Relaxed structures: I41/amd Mo2N(001) on Fm-3m SrS(100)

5 cells of Mo2N(001) on 5 of SrS(100), with [1-20] along [01-3]; the film is strained by +0.1% and +0.1% in the plane and +0.0% along its normal. The learned potential PET-MAD placed the film on the substrate, for up to three pairs of terminations. DFT then relaxed up to 6 Å on each side of the interface, with the rest of the substrate held and the rest of the film rigid, and the same atoms of each slab alone.

The interface (60 Mo, 30 N, 30 S and 30 Sr atoms), relaxed in r2SCAN+rVV10:
150
Lattice="4.2603 8.5205 0 -8.5205 4.2603 0 0 0 40.96" pbc="T T F"
S -8.517 4.264 6.545
S -4.257 4.264 6.545
S 0.004 4.264 6.545
S -4.257 8.524 6.545
S 0.004 8.524 6.545
Sr -2.126 2.133 6.591
Sr -6.387 6.393 6.591
Sr -2.126 6.393 6.591
Sr 2.134 6.393 6.591
Sr -2.126 10.653 6.591
S -2.127 2.134 9.548
Sr -8.516 4.264 9.532
Sr -4.255 4.264 9.532
Sr 0.005 4.264 9.532
S -6.387 6.395 9.548
S -2.127 6.395 9.548
S 2.133 6.395 9.548
Sr -4.255 8.524 9.532
Sr 0.005 8.524 9.532
S -2.127 10.655 9.548
S 0 0 12.555
Sr -2.13 2.13 12.555
S -4.26 4.26 12.555
S 0 4.26 12.555
Sr -6.39 6.39 12.555
Sr -2.13 6.39 12.555
Sr 2.13 6.39 12.555
S -4.26 8.521 12.555
S 0 8.521 12.555
Sr -2.13 10.651 12.555
Sr 0 0 15.567
S -2.13 2.13 15.567
Sr -4.26 4.26 15.567
Sr 0 4.26 15.567
S -6.39 6.39 15.567
S -2.13 6.39 15.567
S 2.13 6.39 15.567
Sr -4.26 8.521 15.567
Sr 0 8.521 15.567
S -2.13 10.651 15.567
S 0.028 4.238 18.52
Sr -2.12 2.13 18.565
S -4.267 4.245 18.564
Sr -6.395 6.366 18.591
Sr -2.106 6.374 18.56
Sr 2.104 6.404 18.587
S -4.261 8.526 18.601
S -0.018 8.556 18.561
Sr -2.134 10.662 18.592
S -4.261 12.756 18.56
S -2.103 2.14 21.545
Sr 0.018 4.185 21.495
Sr -4.181 4.266 21.537
S -2.012 6.294 21.473
Sr -4.283 8.486 21.535
Sr 4.181 8.543 21.544
S -6.455 6.308 21.637
S 2.049 6.457 21.615
Sr 0.018 8.575 21.555
S -2.132 10.731 21.95
N -0.163 3.471 24.033
N 0.671 9.228 24.063
Mo -1.874 2.077 24.232
N -5.168 10.117 24.224
N -6.068 4.253 24.274
Mo -7.308 6.023 24.27
N -2.761 6.804 24.268
Mo 1.99 7.458 24.282
Mo -0.693 10.923 24.346
Mo -1.535 5.175 24.354
Mo -3.439 11.361 24.445
Mo 1.608 4.635 24.464
Mo -4.416 5.49 24.585
Mo -1.027 7.996 24.553
Mo -3.977 8.421 24.551
Mo -0.58 0.387 25.998
Mo -0.131 3.278 26.132
Mo -3.104 3.708 26.094
Mo 0.301 6.306 26.114
Mo -5.729 7.195 26.186
Mo 0.755 9.336 26.159
Mo -2.266 9.735 26.214
Mo -6.107 4.169 26.344
Mo -5.262 10.176 26.327
N -4.795 2.47 26.419
N -1.385 4.992 26.38
N -7.409 5.863 26.375
Mo -2.668 6.723 26.392
N 1.995 7.627 26.37
N -3.988 8.443 26.518
N -0.574 0.358 28.199
Mo -1.825 2.041 28.214
N -3.1 3.746 28.248
Mo 1.554 4.627 28.218
Mo -4.395 5.441 28.211
Mo -0.982 8 28.213
Mo -3.568 11.462 28.215
N 0.293 6.32 28.256
N -5.689 7.165 28.296
N -2.267 9.733 28.309
Mo -4.824 2.486 28.487
Mo -1.406 5.017 28.476
Mo -7.371 5.87 28.469
Mo 1.994 7.603 28.467
Mo -3.974 8.444 28.555
Mo -0.129 3.324 30.105
Mo -6.093 4.176 30.105
Mo -2.685 6.732 30.105
Mo 0.723 9.288 30.105
Mo -5.241 10.14 30.105
N -1.834 2.045 30.293
N 1.574 4.601 30.293
N -4.39 5.453 30.293
N -0.982 8.009 30.293
N -3.538 11.417 30.293
Mo -0.56 0.341 30.378
Mo -3.117 3.749 30.378
Mo 0.292 6.306 30.378
Mo -5.673 7.158 30.378
Mo -2.265 9.714 30.378
N -0.127 3.31 32.178
N -6.092 4.162 32.178
N -2.683 6.718 32.178
N 0.725 9.274 32.178
N -5.239 10.126 32.178
Mo -4.826 2.478 32.295
Mo -1.417 5.035 32.295
Mo -7.382 5.887 32.295
Mo 1.991 7.591 32.295
Mo -3.974 8.443 32.295
Mo -1.845 2.058 32.415
Mo 1.563 4.614 32.415
Mo -4.401 5.466 32.415
Mo -0.993 8.022 32.415
Mo -3.549 11.43 32.415
Mo -0.513 0.281 34.127
Mo -3.069 3.69 34.127
Mo 0.339 6.246 34.127
Mo -5.625 7.098 34.127
Mo -2.217 9.654 34.127
Mo -0.176 3.384 34.169
Mo -6.14 4.236 34.169
Mo -2.732 6.792 34.169
Mo 0.676 9.348 34.169
Mo -5.288 10.201 34.169
N -4.869 2.532 34.462
N -1.461 5.088 34.462
N -7.425 5.94 34.462
N 1.948 7.644 34.462
N -4.017 8.496 34.462

The strained slab of I41/amd Mo2N(001) alone (60 Mo and 30 N atoms), relaxed in r2SCAN+rVV10:
90
Lattice="4.2603 8.5205 0 -8.5205 4.2603 0 0 0 24" pbc="T T F"
N -0.114 3.295 6.813
N -6.078 4.147 6.813
N -2.67 6.703 6.813
N 0.738 9.26 6.813
N -5.226 10.112 6.813
Mo -4.805 2.441 7.095
Mo -1.397 4.997 7.095
Mo -7.361 5.849 7.095
Mo 2.012 7.553 7.095
Mo -3.953 8.405 7.095
Mo -1.813 2.006 7.187
Mo 1.595 4.562 7.187
Mo -4.369 5.414 7.187
Mo -0.961 7.97 7.187
Mo -3.517 11.378 7.187
Mo -0.538 0.31 8.838
Mo -3.094 3.718 8.838
Mo 0.314 6.275 8.838
Mo -5.65 7.127 8.838
Mo -2.242 9.683 8.838
Mo -0.108 3.284 8.967
Mo -6.072 4.136 8.967
Mo -2.664 6.693 8.967
Mo 0.744 9.249 8.967
Mo -5.221 10.101 8.967
N -4.793 2.431 9.107
N -1.385 4.987 9.107
N -7.349 5.839 9.107
N 2.023 7.543 9.107
N -3.941 8.395 9.107
Mo -1.82 2.005 10.918
Mo 1.588 4.561 10.918
Mo -4.377 5.413 10.918
Mo -0.968 7.969 10.918
Mo -3.524 11.378 10.918
N -0.535 0.303 10.976
N -3.091 3.711 10.976
N 0.317 6.268 10.976
N -5.648 7.12 10.976
N -2.239 9.676 10.976
Mo -4.797 2.439 11.205
Mo -1.388 4.996 11.205
Mo -7.353 5.848 11.205
Mo 2.02 7.552 11.205
Mo -3.944 8.404 11.205
Mo -0.105 3.282 12.813
Mo -6.069 4.135 12.813
Mo -2.661 6.691 12.813
Mo 0.747 9.247 12.813
Mo -5.217 10.099 12.813
N -1.81 2.003 13
N 1.598 4.559 13
N -4.367 5.412 13
N -0.958 7.968 13
N -3.514 11.376 13
Mo -0.537 0.3 13.085
Mo -3.093 3.708 13.085
Mo 0.315 6.264 13.085
Mo -5.649 7.117 13.085
Mo -2.241 9.673 13.085
N -0.104 3.268 14.885
N -6.068 4.12 14.885
N -2.66 6.677 14.885
N 0.749 9.233 14.885
N -5.216 10.085 14.885
Mo -4.802 2.437 15.003
Mo -1.394 4.993 15.003
Mo -7.358 5.846 15.003
Mo 2.014 7.55 15.003
Mo -3.95 8.402 15.003
Mo -1.821 2.016 15.123
Mo 1.587 4.572 15.123
Mo -4.377 5.425 15.123
Mo -0.969 7.981 15.123
Mo -3.525 11.389 15.123
Mo -3.046 3.648 16.834
Mo 0.363 6.205 16.834
Mo -5.602 7.057 16.834
Mo 3.771 8.761 16.834
Mo -2.193 9.613 16.834
Mo -0.152 3.343 16.876
Mo -6.116 4.195 16.876
Mo -2.708 6.751 16.876
Mo 0.7 9.307 16.876
Mo -5.264 10.159 16.876
N -4.845 2.49 17.17
N -1.437 5.047 17.17
N -7.401 5.899 17.17
N 1.971 7.603 17.17
N -3.993 8.455 17.17
